Relaxed crystal structures

Ta2O5 (I41/amd), relaxed in r2SCAN+rVV10:
{"group": "I4_1/amd", "origin": 1, "cell": {"a": 3.846, "c": 25.994}, "sites": [["Ta", "8e", 0, 0, 0.073], ["O", "4a", 0, 0, 0], ["O", "8e", 0, 0, 0.1571], ["O", "8e", 0, 0, 0.324]]}

TaO (Pm-3m), relaxed in r2SCAN+rVV10:
{"group": "Pm-3m", "cell": {"a": 4.199}, "sites": [["Ta", "3c", 0, 0.5, 0.5], ["O", "3d", 0.5, 0, 0]]}

Ta5O7 (P4/mmm), relaxed in r2SCAN+rVV10:
{"group": "P4/mmm", "cell": {"a": 5.976, "c": 4.039}, "sites": [["Ta", "4j", 0.2394, 0.2394, 0], ["Ta", "1b", 0, 0, 0.5], ["O", "2f", 0, 0.5, 0], ["O", "1c", 0.5, 0.5, 0], ["O", "4k", 0.2472, 0.2472, 0.5]]}

Ta2O3 (R-3), relaxed in r2SCAN+rVV10:
{"group": "R-3", "cell": {"a": 8.032, "c": 14.478}, "sites": [["Ta", "18f", 0.2079, 0.0211, 0.0768], ["Ta", "6c", 0, 0, 0.2773], ["O", "18f", 0.181, 0.2046, 0.1773], ["O", "18f", 0.2554, 0.8275, 0.0035]]}

Ta2O3 (R-3), relaxed in r2SCAN:
{"group": "R-3", "cell": {"a": 8.056, "c": 14.528}, "sites": [["Ta", "18f", 0.2072, 0.0203, 0.0767], ["Ta", "6c", 0, 0, 0.2772], ["O", "18f", 0.1808, 0.2032, 0.177], ["O", "18f", 0.2538, 0.826, 0.0031]]}

Ta2O3 (P4/m), relaxed in r2SCAN+rVV10:
{"group": "P4/m", "cell": {"a": 6.701, "c": 3.996}, "sites": [["Ta", "4j", 0.2869, 0.0861, 0], ["Ta", "1b", 0, 0, 0.5], ["Ta", "1c", 0.5, 0.5, 0], ["O", "4j", 0.2113, 0.3986, 0], ["O", "4k", 0.2993, 0.0911, 0.5], ["O", "1d", 0.5, 0.5, 0.5]]}

TaO2 (Immm), relaxed in r2SCAN+rVV10:
{"group": "Immm", "cell": {"a": 7.158, "b": 10.232, "c": 6.403}, "sites": [["Ta", "4i", 0, 0, 0.2086], ["Ta", "8n", 0.238, 0.2189, 0], ["O", "16o", 0.1868, 0.1367, 0.2789], ["O", "4g", 0, 0.3061, 0], ["O", "4h", 0, 0.3286, 0.5]]}
